Relaxed structures from a DFT study of O on As's site at the Ga core of the 30° Shockley partial in GaAs (F-43m)

They can include metastable forms and reference structures, such as a clean host or a free molecule. Learned potentials proposed many of the starting structures, and made any amorphous part.

The defect in the dipole's cell (As287Ga288O, charge +1), relaxed in r2SCAN:
576
Lattice="21.4436 -19.6645 0.9696 20.3312 19.6645 -0.8532 0 0 16.0337" pbc="T T T"
As 12.491 9.404 -0.362
Ga 14.818 10.229 -0.253
Ga 28.724 10.222 -0.284
As 17.197 6.134 -0.185
Ga 19.518 6.941 -0.151
Ga 26.46 6.937 -0.199
As 19.488 9.395 -0.166
As 26.427 9.388 -0.207
Ga 21.806 10.206 -0.158
As 14.839 12.706 -0.233
Ga 17.178 13.504 -0.153
Ga 24.114 13.476 -0.151
As 21.919 2.853 -0.069
Ga 17.264 3.682 -0.117
Ga 24.223 3.671 -0.092
As 24.154 6.123 -0.149
As 21.803 12.661 -0.125
As 24.134 15.93 -0.076
As 17.225 15.963 -0.076
Ga 22.039 0.401 0.049
Ga 19.564 16.789 -0.036
As 12.971 -0.456 0.143
Ga 15.218 0.413 0.055
Ga 26.863 -2.855 0.242
Ga 12.988 -2.916 0.288
As 29.288 -6.945 0.404
As 31.63 -3.605 0.406
Ga 10.729 -6.303 0.472
Ga 31.611 -6.084 0.501
As 10.756 -3.894 0.477
As 8.392 -7.008 0.597
Ga 6.098 -2.904 0.721
Ga 33.952 -2.758 0.836
As 6.134 -0.429 0.86
Ga 3.897 0.443 0.968
As 41.157 -0.409 1.071
As 34.13 -0.309 1.107
Ga 38.852 0.433 1.12
As 4.217 2.884 1.206
Ga 6.579 3.684 1.269
As 6.634 6.142 1.37
Ga 34.478 3.765 1.503
As 34.526 6.204 1.536
Ga 8.979 6.925 1.557
Ga 11.323 10.247 1.616
As 11.427 2.808 1.683
As 32.186 3.001 1.689
As 13.689 6.13 1.72
Ga 29.91 6.997 1.679
As 29.893 9.436 1.698
As 9.579 -0.62 1.768
Ga 13.745 3.672 1.798
As 27.626 6.131 1.794
Ga 16.014 6.953 1.798
As 15.993 9.416 1.768
As 22.962 9.389 1.843
Ga 18.321 10.221 1.829
Ga 25.272 10.201 1.807
As 25.261 12.653 1.836
As 18.439 2.858 1.911
As 25.389 2.854 1.915
Ga 20.752 3.671 1.924
Ga 27.685 3.674 1.855
As 20.683 6.124 1.862
Ga 22.996 6.936 1.856
As 18.328 12.681 1.858
Ga 20.652 13.494 1.884
As 30.04 -0.413 1.981
Ga 25.541 0.403 2.014
As 20.692 15.951 1.963
Ga 23.013 16.777 1.951
As 16.286 -0.413 2.115
As 23.237 -0.418 2.051
Ga 11.766 0.395 2.077
Ga 18.586 0.409 2.072
As 18.717 -16.777 2.201
Ga 21.036 -15.954 2.172
As 21.047 -3.682 2.191
Ga 16.413 -2.865 2.218
Ga 23.359 -2.868 2.194
As 21.103 -13.499 2.251
Ga 16.498 -12.657 2.312
Ga 23.424 -12.684 2.262
As 16.503 -10.21 2.336
As 23.447 -10.227 2.29
Ga 18.812 -9.398 2.291
Ga 25.771 -9.416 2.334
As 25.764 -6.96 2.307
As 18.791 -6.947 2.274
Ga 21.103 -6.134 2.258
As 14.119 -3.7 2.308
As 28.048 -3.684 2.288
Ga 30.363 -2.824 2.332
Ga 14.157 -6.152 2.354
Ga 28.087 -6.139 2.38
Ga 9.555 -3.009 2.409
Ga 32.174 0.65 2.353
As 30.446 -10.263 2.483
Ga 11.874 -9.43 2.475
As 11.861 -6.99 2.499
As 32.787 -6.94 2.533
Ga 7.234 -6.204 2.618
Ga 35.117 -6.129 2.734
As 7.248 -3.758 2.671
Ga 7.484 0.412 2.749
As 35.17 -3.665 2.801
Ga 37.528 -2.875 2.916
As 2.8 -0.422 2.964
Ga 0.51 0.425 3.015
As 37.758 -0.424 3.125
Ga 35.481 0.398 3.158
As 7.792 2.825 3.262
As 35.609 2.871 3.451
Ga 10.168 3.583 3.609
As 10.161 6.068 3.594
Ga 33.38 6.994 3.566
As 12.491 9.402 3.645
Ga 31.081 3.851 3.703
As 31.053 6.263 3.688
Ga 12.491 6.926 3.697
Ga 28.739 10.218 3.726
As 14.93 2.854 3.845
As 17.19 6.129 3.818
Ga 26.47 6.944 3.806
As 19.486 9.4 3.836
As 26.434 9.396 3.8
Ga 14.819 10.227 3.762
Ga 21.805 10.213 3.848
As 14.837 12.695 3.78
As 21.926 2.853 3.938
As 28.844 2.861 3.852
Ga 17.257 3.673 3.893
Ga 24.228 3.668 3.916
As 24.165 6.122 3.858
Ga 19.513 6.942 3.856
As 21.808 12.672 3.878
Ga 17.17 13.496 3.868
Ga 24.125 13.489 3.855
As 24.168 15.949 3.926
Ga 28.916 0.385 4.005
As 17.219 15.952 3.954
Ga 19.549 16.78 3.985
As 19.782 -0.415 4.068
As 26.636 -0.423 4.071
Ga 15.064 0.41 4.089
Ga 22.08 0.404 4.05
As 22.172 -16.781 4.171
Ga 17.572 -15.951 4.225
Ga 24.505 -15.954 4.183
As 17.581 -3.686 4.218
As 24.531 -3.692 4.222
Ga 19.883 -2.866 4.187
As 12.737 -0.434 4.199
As 17.637 -13.496 4.298
As 24.579 -13.499 4.269
Ga 19.949 -12.678 4.264
Ga 26.912 -12.689 4.332
As 19.964 -10.223 4.292
Ga 22.281 -9.409 4.29
As 15.329 -6.959 4.342
As 22.265 -6.955 4.272
Ga 17.633 -6.138 4.281
Ga 24.584 -6.145 4.296
Ga 12.941 -2.883 4.301
Ga 26.846 -2.868 4.256
As 13.05 -10.236 4.442
As 26.947 -10.227 4.351
Ga 15.35 -9.406 4.353
As 29.293 -6.94 4.408
As 31.655 -3.589 4.396
Ga 29.28 -9.413 4.459
Ga 10.67 -6.139 4.491
Ga 31.619 -6.072 4.497
As 10.637 -3.66 4.501
As 8.385 -6.997 4.607
Ga 6.16 -2.903 4.721
Ga 34.029 -2.83 4.826
As 6.389 -0.437 4.817
Ga 32.265 0.645 4.844
Ga 4.055 0.416 4.938
As 41.131 -0.42 5.119
As 34.393 -0.421 5.242
Ga 38.85 0.43 5.187
As 4.237 2.871 5.203
Ga 6.589 3.672 5.261
As 6.641 6.134 5.365
Ga 34.505 3.751 5.487
As 34.537 6.192 5.547
As 32.229 2.964 5.643
Ga 8.982 6.922 5.557
Ga 11.323 10.246 5.62
As 11.385 2.784 5.713
As 13.677 6.11 5.731
Ga 29.911 6.994 5.726
As 29.894 9.433 5.723
Ga 13.724 3.646 5.814
Ga 27.678 3.682 5.841
As 27.623 6.136 5.808
Ga 16.009 6.933 5.806
As 15.996 9.393 5.772
As 22.959 9.387 5.848
Ga 18.322 10.212 5.838
Ga 25.27 10.195 5.815
As 25.254 12.646 5.846
As 18.444 2.86 5.916
As 25.385 2.853 5.93
Ga 20.756 3.671 5.93
As 20.684 6.124 5.867
Ga 22.997 6.934 5.86
As 18.334 12.672 5.867
Ga 20.657 13.491 5.891
Ga 23.021 16.783 5.949
As 30.261 -0.347 5.966
Ga 18.606 0.41 6.046
As 20.702 15.949 5.969
As 16.312 -0.419 6.063
As 23.214 -0.421 6.089
Ga 25.507 0.402 6.07
As 18.704 -16.777 6.218
Ga 21.023 -15.951 6.186
As 21.043 -3.684 6.207
Ga 16.414 -2.871 6.211
Ga 23.354 -2.871 6.207
As 21.098 -13.497 6.261
Ga 16.503 -12.662 6.32
Ga 23.418 -12.676 6.271
As 16.504 -10.214 6.349
As 23.448 -10.221 6.298
Ga 18.812 -9.401 6.303
Ga 25.773 -9.409 6.343
As 25.773 -6.95 6.315
As 18.788 -6.949 6.289
Ga 14.162 -6.159 6.347
Ga 21.1 -6.137 6.27
As 14.121 -3.707 6.286
As 28.072 -3.664 6.289
Ga 30.39 -2.782 6.305
Ga 11.626 0.383 6.271
Ga 11.878 -9.444 6.446
As 11.865 -7.002 6.439
Ga 28.099 -6.126 6.381
As 30.447 -10.265 6.488
As 32.785 -6.94 6.538
Ga 7.226 -6.216 6.634
Ga 9.519 -3.007 6.624
As 7.221 -3.775 6.713
Ga 35.119 -6.146 6.753
As 35.169 -3.683 6.848
Ga 37.52 -2.873 6.944
As 2.834 -0.414 6.921
Ga 7.34 0.432 6.943
Ga 0.537 0.424 7.003
As 37.71 -0.418 7.196
As 9.51 -0.613 7.251
Ga 35.428 0.436 7.346
As 7.753 2.85 7.287
As 35.594 2.896 7.485
Ga 10.145 3.598 7.63
As 10.151 6.076 7.604
Ga 33.377 6.992 7.573
As 12.492 9.396 7.649
Ga 31.102 3.701 7.698
As 31.084 6.159 7.694
Ga 12.486 6.923 7.704
Ga 28.725 10.218 7.736
As 17.196 6.134 7.828
Ga 26.462 6.933 7.82
As 19.487 9.395 7.846
As 26.427 9.385 7.81
Ga 14.829 10.195 7.767
As 14.86 12.656 7.773
As 14.95 2.852 7.851
As 28.824 2.882 7.856
Ga 17.264 3.682 7.898
Ga 24.227 3.668 7.929
As 24.156 6.121 7.869
Ga 19.517 6.941 7.863
Ga 21.805 10.206 7.856
As 21.802 12.662 7.887
Ga 17.185 13.49 7.878
Ga 24.113 13.476 7.863
As 24.132 15.931 7.936
Ga 29.048 0.445 7.954
As 21.922 2.852 7.951
As 17.238 15.951 7.964
Ga 19.573 16.784 7.996
As 19.741 -0.412 8.089
As 26.742 -0.41 8.06
Ga 15.217 0.413 8.07
Ga 22.048 0.401 8.077
As 22.178 -16.783 8.174
Ga 17.57 -15.954 8.249
Ga 24.512 -15.957 8.183
As 17.565 -3.682 8.23
As 24.543 -3.684 8.228
Ga 19.871 -2.863 8.198
As 12.969 -0.456 8.158
As 17.637 -13.498 8.312
As 24.581 -13.502 8.269
Ga 19.948 -12.679 8.276
Ga 26.917 -12.7 8.334
As 19.968 -10.224 8.302
Ga 22.284 -9.407 8.3
As 22.272 -6.952 8.28
Ga 17.621 -6.136 8.291
Ga 24.591 -6.139 8.301
Ga 12.987 -2.917 8.304
Ga 26.86 -2.859 8.253
As 26.947 -10.235 8.357
Ga 15.338 -9.408 8.362
As 15.314 -6.956 8.353
As 29.289 -6.945 8.414
As 31.633 -3.596 8.394
As 13.03 -10.222 8.45
Ga 29.279 -9.421 8.465
Ga 10.727 -6.302 8.486
Ga 31.614 -6.083 8.5
As 10.755 -3.893 8.491
As 8.391 -7.011 8.614
Ga 6.096 -2.903 8.734
Ga 33.976 -2.815 8.837
As 6.131 -0.429 8.873
Ga 3.893 0.442 8.979
As 41.164 -0.415 9.139
Ga 38.859 0.422 9.215
As 4.214 2.883 9.219
Ga 6.577 3.682 9.283
As 34.28 -0.409 9.396
As 6.632 6.139 9.386
Ga 34.491 3.744 9.529
As 34.532 6.187 9.559
Ga 8.977 6.918 9.572
Ga 11.322 10.228 9.627
As 11.426 2.807 9.698
As 32.209 2.954 9.728
As 13.688 6.126 9.735
Ga 29.918 6.982 9.701
As 29.896 9.425 9.716
As 9.576 -0.62 9.777
Ga 13.743 3.67 9.813
As 27.629 6.13 9.817
Ga 16.017 6.941 9.818
As 15.999 9.4 9.792
Ga 18.326 10.208 9.848
Ga 25.271 10.201 9.822
As 25.261 12.652 9.85
As 18.437 2.859 9.927
As 25.397 2.854 9.94
Ga 20.75 3.672 9.94
Ga 27.692 3.675 9.884
As 20.681 6.124 9.878
Ga 22.994 6.936 9.872
As 22.961 9.389 9.857
As 18.34 12.666 9.88
Ga 20.661 13.485 9.904
As 30.118 -0.389 10.037
As 20.709 15.941 9.984
Ga 23.026 16.774 9.97
As 16.283 -0.413 10.131
As 23.257 -0.414 10.082
Ga 11.763 0.394 10.092
Ga 18.583 0.41 10.089
Ga 25.57 0.404 10.059
As 18.714 -16.783 10.234
Ga 21.035 -15.957 10.196
As 21.051 -3.68 10.21
Ga 16.411 -2.865 10.234
Ga 23.364 -2.865 10.214
As 21.101 -13.502 10.27
Ga 16.501 -12.664 10.331
Ga 23.423 -12.685 10.279
As 23.447 -10.228 10.306
Ga 18.813 -9.4 10.308
Ga 25.771 -9.417 10.348
As 25.765 -6.958 10.323
As 18.792 -6.948 10.292
Ga 21.105 -6.133 10.275
As 14.117 -3.7 10.323
As 28.046 -3.682 10.302
Ga 30.353 -2.818 10.298
As 16.503 -10.215 10.353
Ga 14.156 -6.153 10.368
Ga 28.088 -6.14 10.386
Ga 9.553 -3.008 10.423
Ga 32.294 0.598 10.408
As 30.442 -10.27 10.498
Ga 11.874 -9.432 10.481
As 11.86 -6.991 10.511
As 32.784 -6.959 10.54
Ga 7.233 -6.202 10.631
Ga 35.138 -6.227 10.74
As 7.247 -3.757 10.685
As 35.219 -3.752 10.77
Ga 7.486 0.413 10.761
Ga 37.562 -2.884 10.965
As 2.825 -0.426 10.989
Ga 0.544 0.424 11.048
As 37.7 -0.428 11.248
As 7.792 2.825 11.276
Ga 35.428 0.441 11.546
As 35.607 2.913 11.523
Ga 10.168 3.58 11.625
As 10.161 6.066 11.61
Ga 33.376 7.011 11.571
Ga 31.102 3.821 11.737
As 31.063 6.241 11.71
Ga 12.491 6.92 11.714
As 12.491 9.396 11.662
Ga 28.738 10.222 11.736
As 17.19 6.126 11.841
Ga 26.468 6.947 11.823
As 26.433 9.398 11.816
Ga 14.824 10.204 11.788
As 14.847 12.672 11.808
As 14.929 2.853 11.862
As 28.858 2.861 11.883
Ga 17.255 3.671 11.911
Ga 24.227 3.671 11.933
As 24.162 6.125 11.874
Ga 19.513 6.938 11.874
As 19.489 9.394 11.856
Ga 21.808 10.208 11.866
As 21.815 12.666 11.897
Ga 17.184 13.473 11.888
Ga 24.13 13.486 11.872
As 24.178 15.945 11.944
As 21.924 2.855 11.954
As 17.246 15.93 11.98
Ga 19.576 16.772 12.005
As 19.778 -0.413 12.083
As 26.713 -0.408 12.112
Ga 15.06 0.409 12.104
Ga 22.075 0.405 12.065
Ga 29.023 0.392 12.083
As 22.182 -16.781 12.19
Ga 24.512 -15.953 12.201
As 17.581 -3.685 12.234
As 24.544 -3.684 12.24
Ga 19.884 -2.865 12.203
As 12.733 -0.435 12.215
Ga 17.589 -15.949 12.263
As 17.64 -13.492 12.322
As 24.58 -13.499 12.286
Ga 19.952 -12.675 12.283
Ga 26.912 -12.693 12.349
As 19.967 -10.219 12.31
Ga 22.284 -9.405 12.307
As 22.271 -6.95 12.289
Ga 17.633 -6.135 12.296
Ga 24.591 -6.138 12.313
Ga 12.94 -2.883 12.316
Ga 26.861 -2.856 12.28
As 26.941 -10.232 12.368
Ga 15.35 -9.402 12.367
As 15.329 -6.956 12.357
As 29.27 -6.958 12.424
As 31.56 -3.643 12.412
As 13.047 -10.224 12.451
Ga 29.275 -9.432 12.477
Ga 10.669 -6.137 12.503
Ga 31.6 -6.148 12.513
As 10.634 -3.658 12.516
As 8.383 -6.994 12.62
Ga 6.167 -2.903 12.738
Ga 33.947 -3.32 12.757
As 6.408 -0.439 12.834
Ga 32.604 0.644 12.91
Ga 4.082 0.416 12.955
As 41.166 -0.43 13.146
Ga 38.896 0.42 13.225
As 4.245 2.872 13.219
O 34.5 0.15 13.302
Ga 6.595 3.673 13.278
As 6.644 6.135 13.383
Ga 34.505 3.859 13.523
As 34.534 6.271 13.567
Ga 8.984 6.921 13.575
Ga 11.326 10.236 13.64
As 11.384 2.784 13.731
As 32.268 2.969 13.69
As 13.676 6.11 13.75
Ga 29.907 7.004 13.73
As 29.891 9.441 13.732
Ga 13.724 3.646 13.832
As 27.621 6.14 13.822
Ga 16.008 6.932 13.829
As 15.997 9.394 13.802
Ga 25.27 10.196 13.832
As 18.442 2.859 13.934
As 25.384 2.856 13.944
Ga 20.754 3.672 13.946
Ga 27.676 3.686 13.861
As 20.684 6.124 13.885
Ga 22.996 6.934 13.877
As 22.96 9.387 13.867
Ga 18.325 10.204 13.858
As 25.256 12.646 13.866
As 18.341 12.662 13.889
Ga 20.664 13.484 13.909
As 30.445 -0.335 14.025
As 20.715 15.941 13.99
Ga 23.033 16.78 13.967
As 16.308 -0.418 14.078
As 23.213 -0.419 14.096
Ga 18.601 0.41 14.06
Ga 25.507 0.403 14.076
As 18.729 -16.781 14.243
Ga 21.041 -15.945 14.206
As 21.047 -3.68 14.223
Ga 16.413 -2.87 14.227
Ga 23.358 -2.868 14.223
As 21.104 -13.492 14.279
Ga 23.424 -12.672 14.289
Ga 16.515 -12.635 14.338
As 23.451 -10.216 14.315
Ga 18.818 -9.39 14.32
As 18.793 -6.941 14.305
As 25.778 -6.944 14.333
Ga 21.104 -6.132 14.287
As 14.12 -3.705 14.302
As 28.085 -3.655 14.311
Ga 11.626 0.383 14.29
As 16.509 -10.193 14.366
Ga 25.777 -9.405 14.362
Ga 14.161 -6.156 14.363
Ga 28.105 -6.12 14.408
Ga 30.404 -2.769 14.385
As 30.446 -10.267 14.507
Ga 11.874 -9.435 14.459
As 11.864 -6.996 14.453
As 32.777 -6.947 14.564
Ga 9.521 -3.007 14.643
Ga 7.228 -6.215 14.651
As 7.223 -3.775 14.732
Ga 35.109 -6.138 14.755
As 35.147 -3.617 14.854
Ga 37.53 -2.846 14.926
As 2.865 -0.418 14.934
Ga 0.578 0.425 15.012
Ga 7.346 0.433 14.965
Ga 35.294 0.539 15.049
As 37.596 -0.386 15.138
As 9.514 -0.614 15.275
As 7.756 2.852 15.306
As 35.596 2.952 15.48
Ga 10.147 3.6 15.649
As 10.153 6.08 15.623
Ga 33.364 7.025 15.598
Ga 31.089 3.734 15.708
As 31.073 6.186 15.7
Ga 12.488 6.928 15.724
Ga 29.053 0.429 15.935
As 14.95 2.852 15.869
As 28.825 2.875 15.863
As 19.735 -0.412 16.1
As 26.736 -0.407 16.053
As 22.193 -16.781 16.19
Ga 24.522 -15.954 16.2
As 17.565 -3.68 16.245
As 24.546 -3.682 16.245
Ga 19.871 -2.863 16.212
Ga 17.583 -15.935 16.255
As 17.641 -13.482 16.326
As 24.586 -13.499 16.286
Ga 19.953 -12.67 16.292
As 19.971 -10.216 16.318
Ga 22.287 -9.403 16.318
As 22.274 -6.949 16.296
Ga 17.622 -6.132 16.307
Ga 24.593 -6.136 16.321
Ga 26.92 -12.698 16.351
As 26.948 -10.234 16.375
Ga 15.338 -9.398 16.38
As 15.314 -6.949 16.37
As 13.025 -10.197 16.47
Ga 29.279 -9.42 16.485
